Relaxed structures: C2/m Nb6C5(11-1) on R-3m LiPb(10-11)

4 cells of Nb6C5(11-1) on 11 of LiPb(10-11), with [011] along [3-41-2]; the film is strained by +2.9% and +0.3% in the plane and −0.8% along its normal. The learned potential PET-MAD placed the film on the substrate, for up to three pairs of terminations. DFT then relaxed up to 6 Å on each side of the interface, with the rest of the substrate held and the rest of the film rigid, and the same atoms of each slab alone.

The interface (60 C, 44 Li, 72 Nb and 44 Pb atoms), relaxed in r2SCAN+rVV10:
220
Lattice="-10.554 3.5211 0 -7.0708 -10.5634 0 0 0 38.4" pbc="T T F"
Pb -12.333 -8.783 7.121
Pb -8.812 -8.783 7.121
Pb -15.845 -5.262 7.121
Pb -12.324 -5.262 7.121
Pb -8.803 -5.262 7.121
Pb -5.282 -5.262 7.121
Pb -12.314 -1.74 7.121
Pb -8.793 -1.74 7.121
Pb -5.272 -1.741 7.121
Pb -1.751 -1.74 7.121
Pb -8.784 1.781 7.121
Li -17.605 -7.02 8.865
Li -14.084 -7.02 8.865
Li -10.563 -7.02 8.865
Li -7.042 -7.02 8.865
Li -14.075 -3.499 8.865
Li -10.553 -3.499 8.865
Li -7.032 -3.499 8.865
Li -3.511 -3.499 8.865
Li -10.544 0.022 8.865
Li -7.023 0.022 8.865
Li -3.502 0.022 8.865
Pb -12.329 -8.782 10.472
Pb -8.808 -8.782 10.472
Pb -15.84 -5.261 10.472
Pb -12.319 -5.261 10.472
Pb -8.798 -5.261 10.472
Pb -5.277 -5.261 10.472
Pb -12.31 -1.74 10.472
Pb -8.789 -1.74 10.472
Pb -5.267 -1.74 10.472
Pb -1.746 -1.74 10.472
Pb -8.779 1.782 10.472
Li -17.606 -7.023 12.218
Li -14.085 -7.023 12.218
Li -10.564 -7.023 12.218
Li -7.042 -7.023 12.218
Li -14.075 -3.502 12.218
Li -10.554 -3.502 12.218
Li -7.033 -3.502 12.218
Li -3.512 -3.502 12.218
Li -10.544 0.019 12.218
Li -7.023 0.019 12.218
Li -3.502 0.019 12.218
Pb -12.334 -8.789 13.979
Pb -8.812 -8.789 13.979
Pb -15.845 -5.267 13.979
Pb -12.324 -5.267 13.979
Pb -8.803 -5.268 13.979
Pb -5.282 -5.268 13.979
Pb -12.315 -1.746 13.979
Pb -8.793 -1.746 13.979
Pb -5.272 -1.746 13.979
Pb -1.751 -1.746 13.979
Pb -8.784 1.775 13.979
Li -10.556 -3.484 15.496
Li -3.648 0.114 15.635
Li -7.139 -7.192 15.694
Li -7.04 -3.466 15.67
Li -13.996 -3.43 15.69
Li -6.799 -0.219 15.678
Li -10.689 0.077 15.685
Li -10.436 -6.94 15.826
Li -3.69 -3.573 15.93
Li -10.325 3.424 15.889
Li -14.064 -6.87 16.09
Pb -2.11 -1.559 17.229
Pb -5.567 -5.506 17.25
Pb -9.208 -1.777 17.3
Pb -11.957 -4.821 17.488
Pb -8.098 1.245 17.519
Pb -8.533 -8.934 17.593
Pb -11.76 -8.752 17.832
Pb -12.502 -1.716 18.079
Pb -5.215 -1.367 18.072
Pb -8.907 -5.863 18.247
Li -14.57 -4.309 18.337
Li -7.159 -3.459 18.434
Pb -16.179 -6.706 18.547
Li -10.641 0.661 18.485
Li -6.434 -7.664 19.612
Li -11.716 -6.323 19.73
Li -9.924 -3.421 19.651
Li -2.867 -2.705 19.713
Li -8.066 -0.95 19.737
Li -1.164 -0.231 19.7
Li -4.567 -5.348 19.772
Li -6.479 1.759 19.816
C -11.434 -8.385 20.222
C -14.905 -3.918 20.295
C -7.845 -3.056 20.294
C -11.387 1.26 20.279
Nb -9.41 -7.897 20.9
Nb -12.913 -3.483 20.929
Nb -9.377 1.808 20.932
Nb -14.62 -6.006 21.013
Nb -7.562 -5.127 20.995
Nb -5.86 -2.578 20.956
Nb -11.065 -0.759 21.024
Nb -4.046 0.121 21.005
C -7.343 -7.308 21.475
C -12.623 -5.534 21.497
C -5.578 -4.64 21.509
C -10.843 -2.919 21.491
C -3.79 -2.041 21.508
C -9.087 -0.263 21.511
C -2.055 0.621 21.481
C -7.321 2.386 21.536
Nb -12.277 -7.739 22.047
Nb -1.688 -1.589 22.045
Nb -5.225 -6.854 22.057
Nb -8.722 -2.46 22.053
Nb -7.129 -9.376 22.301
Nb -10.63 -4.987 22.307
Nb -3.58 -4.101 22.322
Nb -7.101 0.301 22.324
C -10.223 -7.209 22.809
C -15.516 -5.45 22.832
C -8.46 -4.579 22.828
C -13.723 -2.81 22.83
C -6.682 -1.93 22.845
C -11.964 -0.182 22.841
C -4.924 0.701 22.826
C -10.198 2.479 22.825
Nb -9.982 -9.242 23.531
Nb -15.291 -7.579 23.497
Nb -8.256 -6.706 23.478
Nb -13.489 -4.848 23.546
Nb -11.751 -2.312 23.502
Nb -4.704 -1.425 23.5
Nb -9.952 0.443 23.549
Nb -6.44 -3.976 23.554
C -7.844 -8.883 24.183
C -11.35 -4.486 24.189
C -4.305 -3.602 24.199
C -7.819 0.802 24.199
Nb -5.697 -8.513 24.883
Nb -10.957 -6.657 24.917
Nb -3.91 -5.777 24.928
Nb -9.203 -4.114 24.881
Nb -7.419 -1.375 24.93
Nb -0.38 -0.493 24.921
Nb -12.709 0.288 24.888
Nb -5.662 1.169 24.882
C -10.728 -8.786 25.55
C -16.03 -7.032 25.543
C -8.982 -6.157 25.536
C -12.49 -1.755 25.543
C -5.446 -0.873 25.542
C -14.24 -4.386 25.554
C -7.194 -3.505 25.555
C -10.703 0.9 25.557
Nb -8.609 -8.341 26.087
Nb -12.118 -3.94 26.087
Nb -5.073 -3.06 26.087
Nb -8.583 1.342 26.087
Nb -13.997 -6.507 26.307
Nb -6.952 -5.627 26.307
Nb -10.461 -1.226 26.307
Nb -3.417 -0.345 26.307
C -11.863 -6.067 26.841
C -4.818 -5.187 26.841
C -8.328 -0.785 26.841
C -1.283 0.095 26.841
C -6.563 -7.825 26.85
C -10.072 -3.423 26.85
C -3.027 -2.543 26.85
C -6.537 1.858 26.85
Nb -11.611 -8.2 27.498
Nb -16.88 -6.372 27.545
Nb -9.835 -5.492 27.545
Nb -15.121 -3.799 27.498
Nb -8.076 -2.918 27.498
Nb -13.345 -1.091 27.545
Nb -6.3 -0.211 27.545
Nb -11.585 1.483 27.498
C -14.741 -5.97 28.209
C -7.696 -5.09 28.209
C -11.206 -0.688 28.209
C -4.161 0.192 28.209
Nb -12.598 -5.581 28.838
Nb -5.554 -4.701 28.838
Nb -9.063 -0.3 28.838
Nb -2.018 0.581 28.838
Nb -7.315 -7.264 28.85
Nb -10.824 -2.863 28.85
Nb -3.779 -1.983 28.85
Nb -7.289 2.419 28.85
C -7.065 -9.416 29.567
C -12.347 -7.644 29.561
C -5.302 -6.764 29.561
C -10.574 -5.015 29.567
C -3.529 -4.134 29.567
C -8.812 -2.362 29.561
C -1.767 -1.482 29.561
C -7.038 0.267 29.567
Nb -15.454 -5.465 30.1
Nb -8.409 -4.584 30.1
Nb -11.918 -0.183 30.1
Nb -4.874 0.698 30.1
Nb -10.248 -7.175 30.178
Nb -13.757 -2.773 30.178
Nb -6.712 -1.893 30.178
Nb -10.222 2.508 30.178
C -9.977 -9.269 30.919
C -15.266 -7.536 30.919
C -8.222 -6.655 30.919
C -13.486 -4.868 30.919
C -6.442 -3.988 30.919
C -11.731 -2.254 30.919
C -4.686 -1.374 30.919
C -9.951 0.414 30.919
Nb -7.984 -8.746 31.297
Nb -13.24 -6.976 31.347
Nb -6.195 -6.096 31.347
Nb -11.493 -4.345 31.297
Nb -4.449 -3.465 31.297
Nb -9.705 -1.694 31.347
Nb -2.66 -0.814 31.347
Nb -7.958 0.937 31.297

The strained slab of C2/m Nb6C5(11-1) alone (60 C and 72 Nb atoms), relaxed in r2SCAN+rVV10:
132
Lattice="-10.554 3.5211 0 -7.0708 -10.5634 0 0 0 25.6" pbc="T T F"
C -11.244 -8.483 7.275
C -14.754 -4.082 7.275
C -7.709 -3.201 7.275
C -11.218 1.2 7.275
Nb -9.375 -7.922 7.97
Nb -14.556 -6.04 8.034
Nb -7.511 -5.16 8.034
Nb -12.884 -3.521 7.97
Nb -5.839 -2.64 7.97
Nb -11.021 -0.758 8.034
Nb -3.976 0.122 8.034
Nb -9.348 1.761 7.97
C -7.317 -7.336 8.419
C -10.826 -2.935 8.419
C -3.781 -2.055 8.419
C -7.291 2.347 8.419
C -12.595 -5.543 8.515
C -5.551 -4.663 8.515
C -9.06 -0.261 8.515
C -2.015 0.619 8.515
Nb -12.218 -7.795 8.914
Nb -5.173 -6.914 8.914
Nb -8.682 -2.513 8.914
Nb -1.638 -1.633 8.914
Nb -7.087 -9.381 9.28
Nb -10.596 -4.979 9.28
Nb -3.552 -4.099 9.28
Nb -7.061 0.302 9.28
C -10.199 -7.218 9.809
C -15.48 -5.458 9.812
C -8.436 -4.578 9.812
C -13.708 -2.817 9.809
C -6.664 -1.936 9.809
C -11.945 -0.176 9.812
C -4.9 0.704 9.812
C -10.173 2.465 9.809
Nb -9.953 -9.262 10.547
Nb -15.247 -7.594 10.504
Nb -8.203 -6.714 10.504
Nb -13.462 -4.86 10.547
Nb -6.417 -3.98 10.547
Nb -11.712 -2.313 10.504
Nb -4.667 -1.433 10.504
Nb -9.926 0.421 10.547
C -7.808 -8.889 11.162
C -11.318 -4.488 11.162
C -4.273 -3.608 11.162
C -7.782 0.794 11.162
Nb -10.934 -6.657 11.902
Nb -3.889 -5.777 11.902
Nb -16.22 -4.992 11.855
Nb -9.176 -4.112 11.855
Nb -7.398 -1.376 11.902
Nb -0.354 -0.495 11.902
Nb -12.685 0.29 11.855
Nb -5.64 1.17 11.855
C -10.71 -8.779 12.544
C -16.012 -7.03 12.524
C -8.967 -6.15 12.524
C -14.219 -4.377 12.544
C -7.174 -3.497 12.544
C -12.477 -1.749 12.524
C -5.432 -0.868 12.524
C -10.684 0.904 12.544
Nb -8.588 -8.34 13.067
Nb -12.098 -3.938 13.067
Nb -5.053 -3.058 13.067
Nb -8.562 1.343 13.067
Nb -13.976 -6.506 13.287
Nb -6.931 -5.625 13.287
Nb -10.441 -1.224 13.287
Nb -3.396 -0.344 13.287
C -6.542 -7.823 13.83
C -11.842 -6.065 13.821
C -4.798 -5.185 13.821
C -10.052 -3.422 13.83
C -3.007 -2.541 13.83
C -8.307 -0.784 13.821
C -1.262 0.097 13.821
C -6.516 1.86 13.83
Nb -11.591 -8.198 14.478
Nb -16.86 -6.371 14.525
Nb -9.815 -5.491 14.525
Nb -15.1 -3.797 14.478
Nb -8.055 -2.917 14.478
Nb -13.324 -1.089 14.525
Nb -6.279 -0.209 14.525
Nb -11.565 1.485 14.478
C -14.721 -5.968 15.188
C -7.676 -5.088 15.188
C -11.185 -0.686 15.188
C -4.141 0.194 15.188
Nb -7.294 -7.263 15.83
Nb -12.578 -5.58 15.818
Nb -5.533 -4.699 15.818
Nb -10.804 -2.861 15.83
Nb -3.759 -1.981 15.83
Nb -9.043 -0.298 15.818
Nb -1.998 0.582 15.818
Nb -7.268 2.42 15.83
C -7.044 -9.414 16.547
C -12.326 -7.642 16.541
C -5.282 -6.762 16.541
C -10.553 -5.013 16.547
C -3.509 -4.133 16.547
C -8.791 -2.361 16.541
C -1.746 -1.48 16.541
C -7.018 0.269 16.547
Nb -15.433 -5.463 17.079
Nb -8.389 -4.582 17.079
Nb -11.898 -0.181 17.079
Nb -4.853 0.699 17.079
Nb -10.227 -7.173 17.157
Nb -13.736 -2.772 17.157
Nb -6.692 -1.891 17.157
Nb -10.201 2.51 17.157
C -9.957 -9.268 17.899
C -15.246 -7.534 17.899
C -8.201 -6.654 17.899
C -13.466 -4.866 17.899
C -6.421 -3.986 17.899
C -11.71 -2.252 17.899
C -4.666 -1.372 17.899
C -9.931 0.415 17.899
Nb -7.963 -8.745 18.277
Nb -13.22 -6.974 18.326
Nb -6.175 -6.094 18.326
Nb -11.473 -4.343 18.277
Nb -4.428 -3.463 18.277
Nb -9.684 -1.692 18.326
Nb -2.639 -0.812 18.326
Nb -7.937 0.938 18.277

The strained slab of C2/m Nb6C5(11-1) alone (60 C and 72 Nb atoms), relaxed in r2SCAN+rVV10:
132
Lattice="-10.554 3.5211 0 -7.0708 -10.5634 0 0 0 25.6" pbc="T T F"
Nb -7.4 -9.205 7.284
Nb -12.655 -7.449 7.33
Nb -5.61 -6.569 7.33
Nb -10.91 -4.804 7.284
Nb -3.866 -3.924 7.284
Nb -9.118 -2.167 7.33
Nb -2.074 -1.287 7.33
Nb -7.374 0.478 7.284
C -10.662 -6.899 7.644
C -14.171 -2.497 7.644
C -7.126 -1.617 7.644
C -10.636 2.785 7.645
C -15.949 -5.139 7.68
C -8.905 -4.259 7.68
C -12.415 0.143 7.681
C -5.369 1.023 7.681
Nb -10.376 -9.037 8.374
Nb -13.886 -4.635 8.375
Nb -6.841 -3.755 8.374
Nb -10.349 0.645 8.376
Nb -15.73 -7.227 8.509
Nb -8.685 -6.346 8.508
Nb -12.194 -1.944 8.509
Nb -5.149 -1.064 8.509
C -8.274 -8.552 9.086
C -13.581 -6.801 9.057
C -6.536 -5.92 9.056
C -11.783 -4.151 9.086
C -4.739 -3.27 9.086
C -10.046 -1.519 9.056
C -3.001 -0.639 9.057
C -8.249 1.131 9.086
Nb -6.274 -8.044 9.761
Nb -11.548 -6.214 9.776
Nb -4.504 -5.334 9.776
Nb -9.783 -3.643 9.761
Nb -2.738 -2.763 9.761
Nb -8.013 -0.932 9.775
Nb -0.968 -0.053 9.776
Nb -6.249 1.638 9.761
C -16.445 -6.718 10.412
C -9.4 -5.838 10.411
C -12.91 -1.436 10.412
C -5.865 -0.556 10.412
Nb -9.016 -8.002 11.139
Nb -14.304 -6.322 11.088
Nb -7.26 -5.441 11.088
Nb -12.525 -3.6 11.139
Nb -5.481 -2.72 11.139
Nb -10.769 -1.039 11.088
Nb -3.724 -0.159 11.088
Nb -8.991 1.681 11.139
C -7.038 -7.499 11.773
C -12.288 -5.733 11.775
C -5.243 -4.853 11.775
C -10.547 -3.098 11.773
C -3.502 -2.218 11.774
C -8.752 -0.452 11.775
C -1.708 0.429 11.775
C -7.011 2.183 11.773
Nb -6.654 -9.693 12.31
Nb -10.164 -5.291 12.31
Nb -3.119 -4.411 12.31
Nb -6.628 -0.01 12.31
Nb -12.042 -7.859 12.53
Nb -4.998 -6.978 12.53
Nb -8.507 -2.577 12.53
Nb -1.462 -1.697 12.53
C -9.912 -7.411 13.075
C -15.167 -5.643 13.082
C -8.122 -4.763 13.082
C -13.422 -3.01 13.075
C -6.377 -2.13 13.075
C -11.632 -0.361 13.082
C -4.587 0.519 13.082
C -9.886 2.272 13.075
Nb -9.675 -9.553 13.707
Nb -13.184 -5.151 13.707
Nb -6.139 -4.271 13.707
Nb -9.649 0.131 13.707
Nb -14.934 -7.69 13.76
Nb -7.889 -6.81 13.76
Nb -11.398 -2.408 13.76
Nb -4.354 -1.528 13.76
C -12.797 -7.314 14.435
C -5.753 -6.434 14.435
C -9.262 -2.032 14.435
C -2.217 -1.152 14.435
Nb -10.652 -6.932 15.04
Nb -14.161 -2.53 15.04
Nb -7.116 -1.65 15.04
Nb -10.626 2.751 15.04
Nb -15.896 -5.076 15.112
Nb -8.852 -4.196 15.112
Nb -12.361 0.205 15.112
Nb -5.316 1.086 15.112
C -10.401 -8.978 15.798
C -15.678 -7.221 15.795
C -8.633 -6.34 15.795
C -13.91 -4.576 15.798
C -6.865 -3.696 15.798
C -12.142 -1.939 15.795
C -5.098 -1.059 15.795
C -10.375 0.705 15.798
Nb -13.495 -6.822 16.315
Nb -6.45 -5.942 16.315
Nb -9.96 -1.54 16.315
Nb -2.915 -0.66 16.315
Nb -8.369 -8.427 16.686
Nb -11.878 -4.026 16.686
Nb -4.833 -3.146 16.686
Nb -8.343 1.256 16.686
C -11.537 -6.242 17.117
C -4.492 -5.362 17.117
C -8.002 -0.96 17.117
C -0.957 -0.08 17.117
C -6.233 -7.996 17.18
C -9.742 -3.595 17.18
C -2.697 -2.715 17.18
C -6.206 1.687 17.18
Nb -11.218 -8.268 17.626
Nb -16.606 -6.653 17.579
Nb -9.562 -5.773 17.579
Nb -14.727 -3.866 17.626
Nb -7.683 -2.986 17.626
Nb -13.071 -1.372 17.579
Nb -6.026 -0.491 17.579
Nb -11.192 1.416 17.626
C -9.32 -7.738 18.328
C -12.829 -3.336 18.328
C -5.784 -2.456 18.328
C -9.294 1.946 18.328

The interface (60 C, 44 Li, 72 Nb and 44 Pb atoms), relaxed in r2SCAN+rVV10:
220
Lattice="-10.554 3.5211 0 -7.0708 -10.5634 0 0 0 38.4" pbc="T T F"
Li -17.597 -7.012 6.533
Li -14.076 -7.012 6.533
Li -10.555 -7.012 6.533
Li -7.034 -7.012 6.533
Li -14.066 -3.491 6.533
Li -10.545 -3.491 6.533
Li -7.024 -3.491 6.533
Li -3.503 -3.491 6.533
Li -10.536 0.03 6.533
Li -7.015 0.03 6.533
Li -3.494 0.03 6.533
Pb -12.321 -8.772 8.013
Pb -8.8 -8.772 8.013
Pb -15.833 -5.251 8.013
Pb -12.311 -5.251 8.013
Pb -8.79 -5.251 8.013
Pb -5.269 -5.251 8.013
Pb -12.302 -1.73 8.013
Pb -8.781 -1.73 8.013
Pb -5.26 -1.73 8.013
Pb -1.739 -1.73 8.013
Pb -8.771 1.791 8.013
Li -17.594 -7.013 9.756
Li -14.073 -7.013 9.756
Li -10.552 -7.013 9.756
Li -7.031 -7.013 9.756
Li -14.064 -3.492 9.756
Li -10.543 -3.492 9.756
Li -7.021 -3.492 9.756
Li -3.5 -3.492 9.756
Li -10.533 0.029 9.756
Li -7.012 0.029 9.756
Li -3.491 0.029 9.756
Pb -12.324 -8.779 11.483
Pb -8.803 -8.779 11.483
Pb -15.836 -5.258 11.483
Pb -12.315 -5.258 11.483
Pb -8.793 -5.258 11.483
Pb -5.272 -5.258 11.483
Pb -12.305 -1.737 11.483
Pb -8.784 -1.737 11.483
Pb -5.263 -1.737 11.483
Pb -1.742 -1.737 11.483
Pb -8.774 1.784 11.483
Li -17.606 -7.023 13.244
Li -14.085 -7.023 13.244
Li -10.564 -7.023 13.244
Li -7.042 -7.023 13.244
Li -14.075 -3.502 13.244
Li -10.554 -3.502 13.244
Li -7.033 -3.502 13.244
Li -3.512 -3.502 13.244
Li -10.544 0.019 13.244
Li -7.023 0.019 13.244
Li -3.502 0.019 13.244
Pb -1.782 -1.73 14.847
Pb -12.343 -8.621 14.937
Pb -12.194 -1.789 14.918
Pb -8.728 -8.633 15.031
Pb -5.307 -1.921 14.967
Pb -15.817 -5.286 15.1
Pb -12.372 -5.213 15.084
Pb -5.471 -5.211 15.108
Pb -8.744 1.74 15.056
Pb -8.838 -1.771 15.202
Pb -8.752 -5.161 15.276
Li -3.554 0.076 16.266
Li -6.671 0.044 16.442
Li -3.332 -3.517 16.501
Li -14.095 -3.143 16.571
Li -10.609 3.357 16.627
Li -10.646 -6.959 16.703
Li -11.005 0.051 16.682
Li -14.239 -7.137 17.157
Li -6.908 -7.142 17.299
Li -10.458 -2.714 18.03
Li -5.448 -4.435 18.128
Pb -9.214 -9.102 18.292
Pb -12.397 -5.034 18.293
Pb -4.762 -1.35 18.296
Pb -8.714 0.331 18.253
Pb -9.252 -5.617 18.902
Pb -16.518 -6.307 19.044
Pb -12.941 -1.093 18.963
Pb -7.707 -2.706 19.093
Pb -11.497 1.784 19.075
Pb -5.618 1.784 19.15
Pb -15.104 -3.494 19.216
Nb -14.037 -6.005 20.799
Nb -6.958 -5.175 20.826
Nb -10.498 -0.74 20.79
Nb -3.454 0.103 20.788
Nb -8.703 -7.838 20.902
Nb -12.261 -3.395 20.865
Nb -5.202 -2.56 20.888
Nb -8.708 1.882 20.881
C -10.31 -2.813 21.332
C -8.567 -9.882 21.419
C -13.838 -8.082 21.381
C -6.806 -7.239 21.412
C -12.058 -5.467 21.372
C -5.007 -4.582 21.381
C -3.262 -1.945 21.407
C -8.521 -0.176 21.379
Nb -6.487 -9.388 22.024
Nb -9.993 -4.976 21.967
Nb -2.944 -4.087 22.001
Nb -6.436 0.314 21.998
Nb -8.297 -2.26 22.141
Nb -11.841 -7.534 22.161
Nb -4.794 -6.677 22.173
Nb -1.26 -1.395 22.153
C -9.691 -7.128 22.672
C -14.942 -5.369 22.687
C -7.9 -4.489 22.677
C -13.194 -2.724 22.676
C -6.15 -1.847 22.675
C -11.399 -0.091 22.669
C -4.365 0.795 22.682
C -9.657 2.549 22.687
Nb -9.476 -9.261 23.386
Nb -14.718 -7.405 23.397
Nb -7.683 -6.523 23.402
Nb -12.97 -4.848 23.379
Nb -5.933 -3.975 23.39
Nb -11.183 -2.13 23.388
Nb -4.148 -1.247 23.401
Nb -9.439 0.423 23.376
C -12.571 -7.037 24.052
C -5.537 -6.157 24.076
C -9.046 -1.76 24.055
C -2.003 -0.881 24.063
Nb -10.431 -6.644 24.734
Nb -13.94 -2.241 24.732
Nb -6.901 -1.358 24.733
Nb -10.404 3.032 24.735
Nb -15.7 -4.8 24.789
Nb -8.662 -3.918 24.779
Nb -12.164 0.476 24.785
Nb -5.128 1.358 24.786
C -10.213 -8.701 25.405
C -15.459 -6.939 25.409
C -8.419 -6.058 25.408
C -13.72 -4.296 25.401
C -6.681 -3.418 25.403
C -11.921 -1.661 25.402
C -4.882 -0.778 25.411
C -10.184 0.98 25.4
Nb -13.341 -6.491 25.945
Nb -6.296 -5.611 25.945
Nb -9.806 -1.209 25.945
Nb -2.761 -0.329 25.945
Nb -8.175 -8.178 26.164
Nb -11.684 -3.777 26.164
Nb -4.64 -2.896 26.164
Nb -8.149 1.505 26.164
C -6.045 -7.731 26.71
C -11.3 -5.962 26.717
C -4.255 -5.082 26.717
C -9.555 -3.329 26.71
C -2.51 -2.449 26.71
C -7.764 -0.68 26.717
C -0.72 0.2 26.717
C -6.019 1.953 26.71
Nb -16.361 -6.351 27.342
Nb -9.317 -5.471 27.342
Nb -12.826 -1.069 27.342
Nb -5.781 -0.189 27.342
Nb -11.066 -8.009 27.394
Nb -14.576 -3.608 27.394
Nb -7.531 -2.728 27.394
Nb -11.04 1.674 27.394
C -8.93 -7.633 28.07
C -12.44 -3.232 28.07
C -5.395 -2.351 28.07
C -8.904 2.05 28.07
Nb -8.52 -9.797 28.747
Nb -13.829 -8.132 28.674
Nb -6.785 -7.251 28.674
Nb -12.029 -5.396 28.747
Nb -4.985 -4.516 28.747
Nb -10.294 -2.85 28.674
Nb -3.249 -1.969 28.674
Nb -8.494 -0.114 28.747
C -6.534 -9.297 29.433
C -11.811 -7.54 29.43
C -4.766 -6.66 29.43
C -10.043 -4.896 29.433
C -2.998 -4.015 29.433
C -8.275 -2.258 29.43
C -1.231 -1.378 29.43
C -6.508 0.386 29.433
Nb -9.628 -7.141 29.95
Nb -13.137 -2.74 29.95
Nb -6.092 -1.86 29.95
Nb -9.602 2.542 29.95
Nb -15.056 -5.226 30.321
Nb -8.011 -4.345 30.321
Nb -11.52 0.056 30.321
Nb -4.476 0.936 30.321
C -9.41 -9.196 30.815
C -14.714 -7.442 30.751
C -7.67 -6.561 30.751
C -12.919 -4.794 30.815
C -5.875 -3.914 30.815
C -11.179 -2.16 30.751
C -4.134 -1.28 30.751
C -9.384 0.487 30.815
Nb -12.739 -6.973 31.214
Nb -5.695 -6.092 31.214
Nb -9.204 -1.691 31.214
Nb -2.159 -0.811 31.214
Nb -7.351 -8.587 31.261
Nb -10.86 -4.186 31.261
Nb -3.815 -3.305 31.261
Nb -7.325 1.096 31.261
C -5.453 -8.057 31.963
C -8.962 -3.655 31.963
C -1.917 -2.775 31.963
C -5.426 1.626 31.963
